Relaxed crystal structures

RbHgAuSe2 (Pccm), relaxed in r2SCAN+rVV10:
{"group": "Pccm", "cell": {"a": 6.325, "b": 6.566, "c": 7.839}, "sites": [["Rb", "2h", 0.5, 0.5, 0.25], ["Au", "2d", 0.5, 0, 0], ["Hg", "2e", 0, 0, 0.25], ["Se", "4q", 0.1906, 0.2192, 0]]}

Rb2Au3TlSb2 (R-3m), relaxed in r2SCAN+rVV10:
{"group": "R-3m", "cell": {"a": 6.226, "c": 21.907}, "sites": [["Tl", "3b", 0, 0, 0.5], ["Rb", "6c", 0, 0, 0.0823], ["Au", "9e", 0.5, 0, 0], ["Sb", "6c", 0, 0, 0.2427]]}
